Relaxed structures from a DFT study of the etch step (*O)SiF3 + H2(g) → *OH + SiHF3(g) (H2 breaking the last Si-O back bond; once the site has reacted with 2 HF) on amorphous SiO2 with 4.1 OH per nm²

They can include metastable forms, forms that only their symmetry keeps from distorting, and reference structures, such as a clean host or a free molecule. Many lattices were held, and may come from another functional. Learned potentials proposed many of the starting structures, and made any amorphous part.

A slab (3 F, 15 H, 59 O and 29 Si atoms), relaxed in r2SCAN+rVV10 with the first 34 atoms held:
106
Lattice="12.0481 0 0 -0.1842 12.0409 0 0 0 30" pbc="T T F"
H 6.495 8.504 6
H 1.397 2.37 6.221
H 5.891 4.253 6.189
H 11.44 11.547 6.235
O 0.269 11.591 6.618
O 0.771 2.226 6.933
O 8.161 3.645 7.092
H 10.633 4.226 7.212
Si 6.606 3.958 7.436
Si 6.571 8.685 7.449
Si 0.771 0.764 7.654
O 7.192 10.182 7.744
H 2.94 4.14 7.884
Si 9.444 3.98 8.027
O 5.941 2.668 8.148
O 7.549 7.546 8.092
O 5.076 8.57 8.086
O 2.237 0.405 8.21
O 6.488 5.182 8.481
O 9.145 0.083 8.704
O 11.695 0.874 8.784
O 9.067 5.368 8.81
O 3.884 10.753 8.875
O 9.703 2.679 8.951
Si 7.654 6.183 8.968
Si 7.948 10.878 9.001
Si 3.326 0.06 9.346
Si 10.2 1.178 9.301
Si 4.285 9.267 9.312
O 8.806 9.659 9.647
O 2.968 8.441 9.835
O 6.863 11.426 10.101
O 5.329 9.28 10.562
O 2.308 11.819 10.685
Si 2.949 4.269 9.349
O 2.97 5.868 9.493
O 4.482 1.15 9.659
Si 5.348 2.519 9.65
O 4.318 3.707 9.999
O 1.718 3.577 10.181
O 7.343 6.472 10.525
Si 2.87 7.022 10.589
O 6.581 2.669 10.688
O 10.268 1.043 10.905
Si 9.271 9.522 11.195
O 1.455 6.795 11.349
O 10.82 9.9 11.383
O 4.173 7.036 11.57
Si 1.286 3.247 11.723
Si 7.149 11.526 11.711
O 11.723 3.068 11.788
O 9.017 8.037 11.752
O 9.043 3.148 11.907
Si 4.991 8.411 11.92
Si 10.376 2.203 12.037
Si 7.526 2.537 12
Si 7.689 7.132 11.95
O 7.78 0.956 12.147
O 8.379 10.547 12.066
Si 2.057 0.273 12.152
O 2.041 1.898 12.245
O 0.364 11.782 12.321
O 6.441 8.022 12.504
O 1.698 4.524 12.664
Si 11.644 10.41 12.669
Si 1.221 6.077 12.786
O 5.957 11.173 12.753
O 4.007 9.236 12.895
O 8.007 6.038 13.079
O 0.599 9.211 13.066
O 6.756 3.064 13.319
O 2.795 11.606 13.279
O 11.744 6.13 13.352
O 10.424 1.49 13.485
O 2.041 7.041 13.829
H 7.227 3.654 13.945
O 10.667 10.857 13.898
Si 3.441 10.289 13.987
Si 1.289 8.419 14.311
H 6.574 1.452 14.399
Si 6.098 11.23 14.402
Si 10.759 0.318 14.533
Si 8.242 6.212 14.68
O 6.703 0.651 14.938
Si 11.3 6.541 14.884
O 9.726 6.823 14.934
O 2.355 9.481 14.91
O 4.641 10.772 14.943
O 7.164 10.128 14.958
H 8.077 10.432 15.034
O 8.082 4.662 15.154
O 0.083 0.764 15.272
O 0.092 7.903 15.286
H 7.146 8.104 15.282
O 7.159 7.142 15.416
O 9.522 0.198 15.591
O 11.58 5.344 15.939
H 0.415 0.24 16.005
H 8.22 4.368 16.058
H 0.431 5.07 16.128
H 9.835 9.261 16.593
F 8.334 2.303 16.679
Si 8.914 0.858 16.91
H 9.345 9.453 17.121
F 7.635 11.977 17.534
F 10.057 1.022 17.979

A slab (3 F, 15 H, 59 O and 29 Si atoms), relaxed in r2SCAN+rVV10 with the first 34 atoms held:
106
Lattice="12.0481 0 0 -0.1842 12.0409 0 0 0 30" pbc="T T F"
H 6.495 8.504 6
H 1.397 2.37 6.221
H 5.891 4.253 6.189
H 11.44 11.547 6.235
O 0.269 11.591 6.618
O 0.771 2.226 6.933
O 8.161 3.645 7.092
H 10.633 4.226 7.212
Si 6.606 3.958 7.436
Si 6.571 8.685 7.449
Si 0.771 0.764 7.654
O 7.192 10.182 7.744
H 2.94 4.14 7.884
Si 9.444 3.98 8.027
O 5.941 2.668 8.148
O 7.549 7.546 8.092
O 5.076 8.57 8.086
O 2.237 0.405 8.21
O 6.488 5.182 8.481
O 9.145 0.083 8.704
O 11.695 0.874 8.784
O 9.067 5.368 8.81
O 3.884 10.753 8.875
O 9.703 2.679 8.951
Si 7.654 6.183 8.968
Si 7.948 10.878 9.001
Si 3.326 0.06 9.346
Si 10.2 1.178 9.301
Si 4.285 9.267 9.312
O 8.806 9.659 9.647
O 2.968 8.441 9.835
O 6.863 11.426 10.101
O 5.329 9.28 10.562
O 2.308 11.819 10.685
Si 2.965 4.268 9.348
O 2.983 5.867 9.484
Si 5.351 2.511 9.647
O 4.48 1.149 9.652
O 4.338 3.711 10
O 1.739 3.571 10.177
O 7.331 6.474 10.524
Si 2.87 7.018 10.582
O 6.593 2.616 10.676
O 10.275 1.035 10.902
Si 9.227 9.514 11.213
O 1.449 6.79 11.331
O 10.752 9.95 11.433
O 4.174 7.029 11.563
Si 1.3 3.244 11.718
Si 7.107 11.547 11.703
O 11.738 3.071 11.756
O 9.005 8.019 11.761
O 9.062 3.148 11.862
Si 4.986 8.405 11.918
Si 10.396 2.204 12.029
Si 7.558 2.524 11.972
Si 7.676 7.113 11.958
O 8.248 10.466 12.1
Si 2.055 0.269 12.156
O 7.827 0.942 12.171
O 2.053 1.896 12.244
O 0.358 11.794 12.328
O 6.434 8.014 12.523
O 1.704 4.528 12.654
Si 11.594 10.459 12.713
O 5.839 11.306 12.683
Si 1.214 6.077 12.771
O 4.003 9.232 12.887
O 7.984 5.999 13.068
O 0.532 9.237 13.105
O 6.786 3.113 13.267
O 11.737 6.12 13.341
O 2.792 11.59 13.277
O 10.441 1.526 13.48
O 2.023 7.06 13.803
H 7.356 3.586 13.918
O 10.611 10.935 13.916
Si 3.432 10.274 13.988
H 7.795 10.31 14.16
H 6.3 1.766 14.275
Si 1.263 8.426 14.311
Si 5.929 11.53 14.322
Si 10.716 0.39 14.6
Si 8.327 6.012 14.654
O 6.065 0.999 14.836
O 7.314 10.801 14.842
Si 11.3 6.528 14.876
O 9.718 6.809 14.902
O 2.352 9.462 14.907
O 4.649 10.746 14.934
O 8.397 4.422 14.976
O 0.064 0.792 15.317
O 0.09 7.877 15.299
H 8.559 11.856 15.492
O 7.166 6.689 15.551
O 9.53 0.361 15.706
H 7.161 7.64 15.683
H 8.739 4.053 15.8
O 11.557 5.321 15.924
H 0.4 5.121 16.216
H 0.127 0.626 16.262
F 9.35 2.813 17.041
H 8.388 0.642 18.001
F 10.923 1.025 18.007
Si 9.459 1.618 18.079
F 9.376 2.321 19.491

A slab (3 F, 15 H, 59 O and 29 Si atoms), relaxed in r2SCAN+rVV10 with the first 34 atoms held:
106
Lattice="12.0481 0 0 -0.1842 12.0409 0 0 0 30" pbc="T T F"
H 6.495 8.504 6
H 1.397 2.37 6.221
H 5.891 4.253 6.189
H 11.44 11.547 6.235
O 0.269 11.591 6.618
O 0.771 2.226 6.933
O 8.161 3.645 7.092
H 10.633 4.226 7.212
Si 6.606 3.958 7.436
Si 6.571 8.685 7.449
Si 0.771 0.764 7.654
O 7.192 10.182 7.744
H 2.94 4.14 7.884
Si 9.444 3.98 8.027
O 5.941 2.668 8.148
O 7.549 7.546 8.092
O 5.076 8.57 8.086
O 2.237 0.405 8.21
O 6.488 5.182 8.481
O 9.145 0.083 8.704
O 11.695 0.874 8.784
O 9.067 5.368 8.81
O 3.884 10.753 8.875
O 9.703 2.679 8.951
Si 7.654 6.183 8.968
Si 7.948 10.878 9.001
Si 3.326 0.06 9.346
Si 10.2 1.178 9.301
Si 4.285 9.267 9.312
O 8.806 9.659 9.647
O 2.968 8.441 9.835
O 6.863 11.426 10.101
O 5.329 9.28 10.562
O 2.308 11.819 10.685
Si 2.947 4.269 9.35
O 2.97 5.867 9.495
O 4.482 1.149 9.66
Si 5.348 2.52 9.65
O 4.316 3.705 10.001
O 1.716 3.578 10.185
O 7.343 6.471 10.525
Si 2.871 7.022 10.591
O 6.58 2.671 10.689
O 10.27 1.043 10.905
Si 9.271 9.522 11.195
O 1.455 6.797 11.351
O 10.821 9.901 11.382
O 4.173 7.037 11.571
Si 1.285 3.248 11.727
Si 7.149 11.527 11.71
O 11.723 3.065 11.798
O 9.018 8.037 11.751
O 9.045 3.147 11.909
Si 7.69 7.132 11.949
Si 4.992 8.411 11.921
Si 10.375 2.198 12.042
Si 7.528 2.538 12
O 7.782 0.956 12.145
O 8.378 10.546 12.067
Si 2.058 0.274 12.152
O 2.043 1.899 12.247
O 0.366 11.782 12.323
O 6.442 8.022 12.503
O 1.696 4.525 12.668
Si 11.646 10.408 12.667
O 5.954 11.177 12.749
Si 1.22 6.079 12.787
O 4.009 9.236 12.896
O 8.009 6.038 13.077
O 0.605 9.211 13.061
O 6.759 3.063 13.322
O 2.798 11.607 13.279
O 11.742 6.136 13.351
O 10.418 1.481 13.488
O 2.042 7.04 13.832
H 7.232 3.652 13.947
O 10.67 10.85 13.898
Si 3.444 10.291 13.987
Si 1.293 8.422 14.309
H 6.574 1.458 14.393
Si 6.098 11.235 14.399
Si 10.754 0.309 14.537
Si 8.245 6.212 14.679
O 6.701 0.657 14.933
Si 11.297 6.55 14.883
O 9.723 6.836 14.934
O 2.356 9.484 14.91
O 7.169 10.134 14.948
O 4.644 10.772 14.943
H 8.087 10.433 14.98
O 8.098 4.662 15.153
O 0.07 0.76 15.286
O 0.092 7.911 15.284
H 7.137 8.096 15.274
O 7.152 7.136 15.411
O 9.51 0.174 15.586
O 11.576 5.354 15.938
H 0.397 0.206 16.001
H 8.261 4.361 16.05
H 0.425 5.061 16.109
F 8.362 2.299 16.67
Si 8.898 0.838 16.902
H 11.514 10.099 16.894
H 11.415 10.605 17.435
F 7.589 11.984 17.51
F 10.032 0.966 17.987

A slab (3 F, 15 H, 59 O and 29 Si atoms), relaxed in r2SCAN+rVV10 with the first 34 atoms held:
106
Lattice="12.0481 0 0 -0.1842 12.0409 0 0 0 30" pbc="T T F"
H 6.495 8.504 6
H 1.397 2.37 6.221
H 5.891 4.253 6.189
H 11.44 11.547 6.235
O 0.269 11.591 6.618
O 0.771 2.226 6.933
O 8.161 3.645 7.092
H 10.633 4.226 7.212
Si 6.606 3.958 7.436
Si 6.571 8.685 7.449
Si 0.771 0.764 7.654
O 7.192 10.182 7.744
H 2.94 4.14 7.884
Si 9.444 3.98 8.027
O 5.941 2.668 8.148
O 7.549 7.546 8.092
O 5.076 8.57 8.086
O 2.237 0.405 8.21
O 6.488 5.182 8.481
O 9.145 0.083 8.704
O 11.695 0.874 8.784
O 9.067 5.368 8.81
O 3.884 10.753 8.875
O 9.703 2.679 8.951
Si 7.654 6.183 8.968
Si 7.948 10.878 9.001
Si 3.326 0.06 9.346
Si 10.2 1.178 9.301
Si 4.285 9.267 9.312
O 8.806 9.659 9.647
O 2.968 8.441 9.835
O 6.863 11.426 10.101
O 5.329 9.28 10.562
O 2.308 11.819 10.685
Si 2.949 4.269 9.349
O 2.968 5.867 9.496
Si 5.347 2.519 9.649
O 4.48 1.151 9.66
O 4.319 3.708 10
O 1.72 3.569 10.178
O 7.345 6.468 10.526
Si 2.868 7.022 10.592
O 6.58 2.666 10.686
O 10.269 1.047 10.906
Si 9.268 9.523 11.197
O 1.452 6.794 11.35
O 10.815 9.905 11.392
O 4.171 7.037 11.572
Si 1.286 3.247 11.72
Si 7.147 11.529 11.71
O 11.722 3.075 11.786
O 9.018 8.036 11.751
O 9.039 3.155 11.899
Si 4.99 8.412 11.921
Si 10.372 2.212 12.033
Si 7.526 2.537 11.996
Si 7.69 7.132 11.95
O 7.787 0.957 12.145
O 8.37 10.542 12.068
Si 2.056 0.268 12.153
O 2.032 1.896 12.254
O 0.361 11.784 12.319
O 6.44 8.018 12.504
O 1.699 4.522 12.66
Si 11.636 10.418 12.679
O 5.95 11.184 12.748
Si 1.217 6.073 12.787
O 4.009 9.239 12.896
O 8.016 6.04 13.081
O 0.586 9.218 13.082
O 6.752 3.061 13.315
O 11.728 6.12 13.332
O 2.795 11.602 13.28
O 10.42 1.516 13.491
O 2.026 7.045 13.827
H 7.216 3.657 13.94
O 10.654 10.877 13.899
Si 3.438 10.286 13.992
Si 1.283 8.423 14.321
H 6.571 1.457 14.393
Si 6.093 11.235 14.398
Si 10.754 0.331 14.536
Si 8.245 6.207 14.682
O 6.69 0.658 14.936
Si 11.32 6.528 14.868
O 2.362 9.469 14.914
O 7.17 10.136 14.942
O 4.643 10.767 14.944
O 9.739 6.785 14.955
H 8.088 10.436 14.967
O 8.06 4.658 15.154
O 0.103 0.624 15.301
O 0.08 7.901 15.29
H 7.154 8.109 15.271
O 7.174 7.15 15.42
H 0.363 1.533 15.468
O 9.506 0.241 15.579
O 11.772 5.299 15.832
H 8.111 4.369 16.068
F 8.279 2.301 16.691
H 0.036 5.521 16.712
Si 8.877 0.858 16.906
H 10.887 9.846 16.885
H 11.027 10.405 17.357
F 7.606 11.954 17.51
F 10.001 1.041 17.991

A slab (3 F, 15 H, 59 O and 29 Si atoms), relaxed in r2SCAN+rVV10 with the first 34 atoms held:
106
Lattice="12.0481 0 0 -0.1842 12.0409 0 0 0 30" pbc="T T F"
H 6.495 8.504 6
H 1.397 2.37 6.221
H 5.891 4.253 6.189
H 11.44 11.547 6.235
O 0.269 11.591 6.618
O 0.771 2.226 6.933
O 8.161 3.645 7.092
H 10.633 4.226 7.212
Si 6.606 3.958 7.436
Si 6.571 8.685 7.449
Si 0.771 0.764 7.654
O 7.192 10.182 7.744
H 2.94 4.14 7.884
Si 9.444 3.98 8.027
O 5.941 2.668 8.148
O 7.549 7.546 8.092
O 5.076 8.57 8.086
O 2.237 0.405 8.21
O 6.488 5.182 8.481
O 9.145 0.083 8.704
O 11.695 0.874 8.784
O 9.067 5.368 8.81
O 3.884 10.753 8.875
O 9.703 2.679 8.951
Si 7.654 6.183 8.968
Si 7.948 10.878 9.001
Si 3.326 0.06 9.346
Si 10.2 1.178 9.301
Si 4.285 9.267 9.312
O 8.806 9.659 9.647
O 2.968 8.441 9.835
O 6.863 11.426 10.101
O 5.329 9.28 10.562
O 2.308 11.819 10.685
Si 2.947 4.269 9.35
O 2.978 5.867 9.496
Si 5.347 2.517 9.648
O 4.483 1.148 9.657
O 4.314 3.701 10.001
O 1.71 3.583 10.179
O 7.34 6.468 10.53
Si 2.872 7.023 10.589
O 6.583 2.668 10.68
O 10.27 1.049 10.905
Si 9.267 9.521 11.198
O 1.453 6.798 11.345
O 10.815 9.889 11.395
O 4.169 7.043 11.578
Si 1.277 3.249 11.72
Si 7.146 11.525 11.714
O 11.714 3.08 11.793
O 9.014 8.032 11.754
O 9.037 3.151 11.913
Si 4.985 8.421 11.924
Si 10.37 2.204 12.043
Si 7.522 2.532 11.994
Si 7.683 7.137 11.951
Si 2.041 0.274 12.146
O 7.786 0.954 12.14
O 8.368 10.537 12.062
O 2.029 1.899 12.238
O 0.351 11.778 12.296
O 6.435 8.025 12.513
O 1.705 4.525 12.66
Si 11.634 10.414 12.679
Si 1.229 6.077 12.779
O 5.947 11.182 12.751
O 4.011 9.246 12.907
O 7.999 6.046 13.092
O 0.591 9.212 13.079
O 6.732 3.062 13.301
O 2.77 11.607 13.278
O 11.752 6.121 13.354
O 10.415 1.494 13.489
O 2.046 7.042 13.824
H 7.212 3.622 13.944
O 10.676 10.871 13.911
Si 3.435 10.307 13.991
Si 1.294 8.421 14.313
H 6.574 1.433 14.409
Si 6.106 11.226 14.406
Si 10.778 0.332 14.546
Si 8.298 6.144 14.674
H 7.087 9.24 14.754
O 6.732 0.64 14.947
Si 11.357 6.499 14.904
O 2.359 9.48 14.915
O 7.207 10.18 14.948
O 4.621 10.818 14.942
O 9.771 6.715 15.01
O 8.079 4.605 15.149
O 0.145 0.782 15.208
O 7.227 7.194 15.317
O 0.11 7.882 15.299
O 9.606 0.265 15.658
H 0.501 0.233 15.912
H 8.46 4.185 15.925
O 11.69 5.294 15.935
H 0.545 4.995 16.057
H 7.37 7.476 16.224
F 8.384 2.323 16.747
H 11.692 10.197 16.923
Si 8.93 0.854 16.961
H 11.592 10.7 17.466
F 7.602 11.993 17.524
F 10.008 0.98 18.104

A slab (3 F, 15 H, 59 O and 29 Si atoms), relaxed in r2SCAN+rVV10 with the first 34 atoms held:
106
Lattice="12.0481 0 0 -0.1842 12.0409 0 0 0 30" pbc="T T F"
H 6.495 8.504 6
H 1.397 2.37 6.221
H 5.891 4.253 6.189
H 11.44 11.547 6.236
O 0.269 11.591 6.618
O 0.771 2.226 6.933
O 8.161 3.645 7.092
H 10.633 4.226 7.212
Si 6.606 3.958 7.436
Si 6.571 8.685 7.449
Si 0.771 0.764 7.654
O 7.192 10.182 7.744
H 2.94 4.14 7.884
Si 9.444 3.98 8.027
O 5.941 2.668 8.148
O 7.549 7.546 8.092
O 5.076 8.57 8.086
O 2.237 0.405 8.21
O 6.488 5.182 8.481
O 9.145 0.083 8.704
O 11.695 0.874 8.784
O 9.067 5.368 8.81
O 3.884 10.753 8.875
O 9.703 2.679 8.951
Si 7.654 6.183 8.968
Si 7.948 10.878 9.001
Si 3.326 0.06 9.346
Si 10.2 1.178 9.301
Si 4.285 9.267 9.312
O 8.806 9.659 9.647
O 2.968 8.441 9.835
O 6.863 11.426 10.101
O 5.329 9.28 10.562
O 2.308 11.819 10.685
Si 2.946 4.269 9.351
O 2.969 5.867 9.496
O 4.482 1.149 9.66
Si 5.347 2.52 9.65
O 4.316 3.705 10
O 1.714 3.579 10.184
O 7.342 6.472 10.524
Si 2.87 7.022 10.591
O 6.58 2.671 10.69
O 10.269 1.043 10.905
Si 9.271 9.521 11.195
O 1.454 6.798 11.352
O 10.82 9.9 11.383
O 4.172 7.037 11.572
Si 1.284 3.248 11.727
Si 7.149 11.527 11.71
O 11.722 3.064 11.798
O 9.018 8.036 11.75
O 9.044 3.147 11.909
Si 7.689 7.132 11.949
Si 4.992 8.412 11.921
Si 10.374 2.199 12.042
Si 7.527 2.537 12
O 7.781 0.956 12.144
O 8.377 10.546 12.067
Si 2.058 0.274 12.152
O 2.042 1.899 12.247
O 0.364 11.784 12.322
O 6.442 8.023 12.503
O 1.694 4.526 12.667
Si 11.647 10.409 12.667
O 5.954 11.177 12.749
Si 1.218 6.079 12.788
O 4.009 9.238 12.896
O 8.005 6.036 13.075
O 0.607 9.213 13.06
O 6.758 3.061 13.323
O 2.796 11.608 13.279
O 11.741 6.138 13.352
O 10.414 1.481 13.489
O 2.041 7.042 13.832
H 7.229 3.651 13.948
O 10.67 10.852 13.897
Si 3.443 10.292 13.987
Si 1.292 8.423 14.31
H 6.579 1.456 14.394
Si 6.098 11.234 14.398
Si 10.757 0.31 14.537
Si 8.241 6.212 14.676
O 6.708 0.655 14.932
Si 11.297 6.554 14.884
O 9.721 6.831 14.93
O 2.358 9.483 14.911
O 7.166 10.13 14.948
O 4.643 10.776 14.943
H 8.086 10.422 14.971
O 8.088 4.663 15.152
O 0.078 0.763 15.276
O 0.091 7.914 15.284
H 7.135 8.1 15.266
O 7.15 7.139 15.406
O 9.525 0.173 15.6
O 11.582 5.36 15.941
H 0.415 0.236 16.005
H 8.26 4.36 16.047
H 0.437 5.137 16.176
F 8.354 2.306 16.65
Si 8.9 0.852 16.903
F 7.594 11.998 17.518
F 10.027 1.005 17.991
H 7.967 10.202 22.96
H 8.702 10.158 23.055

A slab (14 H, 59 O and 28 Si atoms), relaxed in r2SCAN+rVV10 with the first 34 atoms held:
101
Lattice="12.0481 0 0 -0.1842 12.0409 0 0 0 30" pbc="T T F"
H 6.495 8.504 6
H 1.397 2.37 6.221
H 5.891 4.253 6.189
H 11.44 11.547 6.235
O 0.269 11.591 6.618
O 0.771 2.226 6.933
O 8.161 3.645 7.092
H 10.633 4.226 7.212
Si 6.606 3.958 7.436
Si 6.571 8.685 7.449
Si 0.771 0.764 7.654
O 7.192 10.182 7.744
H 2.94 4.14 7.884
Si 9.444 3.98 8.027
O 5.941 2.668 8.148
O 7.549 7.546 8.092
O 5.076 8.57 8.086
O 2.237 0.405 8.21
O 6.488 5.182 8.481
O 9.145 0.083 8.704
O 11.695 0.874 8.784
O 9.067 5.368 8.81
O 3.884 10.753 8.875
O 9.703 2.679 8.951
Si 7.654 6.183 8.968
Si 7.948 10.878 9.001
Si 3.326 0.06 9.346
Si 10.2 1.178 9.301
Si 4.285 9.267 9.312
O 8.806 9.659 9.647
O 2.968 8.441 9.835
O 6.863 11.426 10.101
O 5.329 9.28 10.562
O 2.308 11.819 10.685
Si 2.941 4.27 9.352
O 2.972 5.868 9.498
Si 5.345 2.521 9.649
O 4.484 1.148 9.66
O 4.31 3.702 10.001
O 1.706 3.584 10.187
O 7.348 6.467 10.528
Si 2.869 7.024 10.593
O 6.579 2.68 10.686
O 10.26 1.039 10.904
Si 9.284 9.524 11.192
O 1.454 6.796 11.352
O 10.837 9.891 11.368
O 4.17 7.042 11.577
Si 1.277 3.248 11.731
Si 7.157 11.522 11.709
O 11.718 3.051 11.81
O 9.02 8.04 11.752
O 9.043 3.141 11.916
Si 7.693 7.135 11.95
Si 4.992 8.415 11.922
Si 7.524 2.541 11.995
Si 2.052 0.278 12.148
Si 10.37 2.182 12.054
O 8.398 10.559 12.058
O 7.758 0.959 12.152
O 2.046 1.903 12.244
O 0.361 11.79 12.316
O 6.444 8.026 12.501
O 1.685 4.527 12.671
Si 11.654 10.409 12.66
Si 1.216 6.083 12.79
O 5.971 11.153 12.755
O 4.018 9.245 12.903
O 0.634 9.221 13.042
O 8.003 6.044 13.089
O 6.75 3.067 13.319
O 2.795 11.614 13.274
O 11.738 6.147 13.354
O 10.395 1.455 13.492
O 2.042 7.043 13.833
H 7.197 3.689 13.925
O 10.671 10.816 13.883
Si 3.441 10.302 13.984
Si 1.298 8.432 14.302
H 6.539 1.46 14.373
Si 6.103 11.225 14.4
Si 10.625 0.254 14.553
Si 8.231 6.27 14.686
O 6.733 0.667 14.908
Si 11.296 6.574 14.883
O 9.722 6.859 14.931
O 2.365 9.487 14.912
O 4.637 10.806 14.939
O 7.178 10.16 14.991
O 8.038 4.74 15.231
H 8.051 10.546 15.195
O 0.094 7.933 15.275
H 7.175 8.198 15.257
H 8.511 0.577 15.351
O 11.944 0.684 15.398
O 7.158 7.235 15.391
O 9.323 0.06 15.502
O 11.571 5.385 15.948
H 0.168 0.118 16.124
H 0.423 5.119 16.144
H 8.075 4.576 16.176

A slab (14 H, 59 O and 28 Si atoms), relaxed in r2SCAN+rVV10 with the first 34 atoms held:
101
Lattice="12.0481 0 0 -0.1842 12.0409 0 0 0 30" pbc="T T F"
H 6.495 8.504 6
H 1.397 2.37 6.221
H 5.891 4.253 6.189
H 11.44 11.547 6.236
O 0.269 11.59 6.618
O 0.771 2.226 6.933
O 8.161 3.645 7.092
H 10.634 4.226 7.212
Si 6.606 3.958 7.436
Si 6.571 8.685 7.449
Si 0.771 0.764 7.654
O 7.192 10.182 7.744
H 2.94 4.14 7.884
Si 9.444 3.98 8.027
O 5.941 2.668 8.148
O 7.549 7.546 8.092
O 5.076 8.57 8.086
O 2.237 0.405 8.21
O 6.488 5.182 8.481
O 9.145 0.083 8.704
O 11.695 0.874 8.784
O 9.067 5.368 8.81
O 3.884 10.753 8.875
O 9.703 2.679 8.951
Si 7.654 6.183 8.968
Si 7.948 10.878 9
Si 3.326 0.06 9.346
Si 10.2 1.178 9.301
Si 4.285 9.267 9.312
O 8.806 9.659 9.647
O 2.968 8.441 9.835
O 6.863 11.426 10.101
O 5.329 9.28 10.562
O 2.308 11.819 10.685
Si 2.941 4.269 9.352
O 2.973 5.868 9.498
Si 5.345 2.52 9.649
O 4.485 1.148 9.661
O 4.309 3.701 10.002
O 1.707 3.585 10.188
O 7.348 6.467 10.528
Si 2.87 7.023 10.593
O 6.579 2.68 10.686
O 10.261 1.039 10.905
Si 9.285 9.524 11.192
O 1.455 6.797 11.352
O 10.838 9.89 11.367
O 4.171 7.041 11.577
Si 1.278 3.248 11.731
Si 7.158 11.522 11.709
O 11.718 3.053 11.811
O 9.02 8.041 11.753
O 9.044 3.141 11.917
Si 7.693 7.136 11.95
Si 4.992 8.415 11.922
Si 7.525 2.542 11.995
Si 2.053 0.277 12.149
Si 10.371 2.182 12.055
O 8.399 10.559 12.057
O 7.758 0.959 12.153
O 2.047 1.903 12.244
O 0.362 11.788 12.318
O 6.444 8.026 12.502
O 1.687 4.526 12.673
Si 11.653 10.407 12.66
Si 1.218 6.082 12.79
O 5.973 11.152 12.757
O 4.018 9.245 12.903
O 0.632 9.219 13.044
O 8.003 6.046 13.09
O 6.75 3.07 13.318
O 2.798 11.615 13.275
O 11.741 6.145 13.354
O 10.398 1.456 13.492
O 2.045 7.043 13.832
H 7.204 3.687 13.924
O 10.667 10.814 13.88
Si 3.442 10.302 13.985
Si 1.3 8.431 14.303
H 6.537 1.46 14.374
Si 6.105 11.225 14.402
Si 10.625 0.253 14.551
Si 8.236 6.269 14.686
O 6.73 0.668 14.91
Si 11.297 6.573 14.882
O 9.724 6.864 14.931
O 2.366 9.488 14.911
O 4.639 10.803 14.941
O 7.18 10.162 14.995
O 8.054 4.737 15.228
H 8.054 10.549 15.193
O 0.098 7.928 15.278
H 7.174 8.19 15.261
H 8.511 0.58 15.351
O 11.948 0.678 15.393
O 7.161 7.228 15.397
O 9.324 0.062 15.501
O 11.565 5.381 15.947
H 0.171 0.113 16.121
H 0.413 5.077 16.107
H 8.135 4.561 16.168

A slab (14 H, 59 O and 28 Si atoms), relaxed in r2SCAN+rVV10 with the first 34 atoms held:
101
Lattice="12.0481 0 0 -0.1842 12.0409 0 0 0 30" pbc="T T F"
H 6.495 8.504 6
H 1.397 2.37 6.221
H 5.891 4.253 6.189
H 11.44 11.547 6.235
O 0.269 11.591 6.618
O 0.771 2.226 6.933
O 8.161 3.645 7.092
H 10.633 4.226 7.212
Si 6.606 3.958 7.436
Si 6.571 8.685 7.449
Si 0.771 0.764 7.654
O 7.192 10.182 7.744
H 2.94 4.14 7.884
Si 9.444 3.98 8.027
O 5.941 2.668 8.148
O 7.549 7.546 8.092
O 5.076 8.57 8.086
O 2.237 0.405 8.21
O 6.488 5.182 8.481
O 9.145 0.083 8.704
O 11.695 0.874 8.784
O 9.067 5.368 8.81
O 3.884 10.753 8.875
O 9.703 2.679 8.951
Si 7.654 6.183 8.968
Si 7.948 10.878 9.001
Si 3.326 0.06 9.346
Si 10.2 1.178 9.301
Si 4.285 9.267 9.312
O 8.806 9.659 9.647
O 2.968 8.441 9.835
O 6.863 11.426 10.101
O 5.329 9.28 10.562
O 2.308 11.819 10.685
Si 2.968 4.268 9.348
O 2.981 5.867 9.483
Si 5.351 2.512 9.647
O 4.479 1.15 9.655
O 4.341 3.713 10.002
O 1.746 3.571 10.182
O 7.327 6.468 10.525
Si 2.869 7.018 10.581
O 6.594 2.619 10.675
O 10.277 1.037 10.904
Si 9.218 9.515 11.217
O 1.449 6.789 11.332
O 10.741 9.945 11.45
O 4.172 7.027 11.562
Si 1.303 3.242 11.721
Si 7.098 11.549 11.705
O 11.74 3.079 11.754
O 8.997 8.018 11.761
O 9.066 3.148 11.859
Si 4.982 8.403 11.918
Si 10.402 2.207 12.029
Si 7.563 2.527 11.969
Si 7.67 7.111 11.957
O 8.238 10.467 12.103
Si 2.048 0.263 12.156
O 7.82 0.944 12.177
O 2.048 1.891 12.249
O 0.353 11.783 12.318
O 6.428 8.007 12.525
O 1.706 4.525 12.662
Si 11.583 10.46 12.728
O 5.822 11.308 12.671
Si 1.219 6.076 12.772
O 3.996 9.222 12.889
O 7.984 6 13.072
O 0.515 9.235 13.129
O 6.799 3.137 13.26
O 11.742 6.114 13.345
O 2.78 11.58 13.28
O 10.454 1.546 13.488
O 2.026 7.06 13.803
H 7.379 3.583 13.916
O 10.61 10.949 13.934
Si 3.427 10.267 13.989
H 6.209 1.815 14.239
H 7.819 10.446 14.197
Si 1.26 8.418 14.323
Si 5.89 11.578 14.306
Si 10.742 0.414 14.613
Si 8.331 6.036 14.653
O 5.895 1.054 14.766
O 7.306 10.944 14.85
Si 11.289 6.525 14.872
O 9.713 6.851 14.898
O 2.349 9.458 14.916
O 4.646 10.74 14.929
O 8.439 4.446 14.998
O 0.142 0.812 15.239
O 0.099 7.853 15.316
O 7.158 6.687 15.552
H 7.101 7.64 15.647
H 8.611 11.981 15.591
O 9.621 0.428 15.766
H 8.845 4.14 15.814
O 11.481 5.293 15.909
H 0.28 4.846 15.977
H 0.402 0.377 16.055
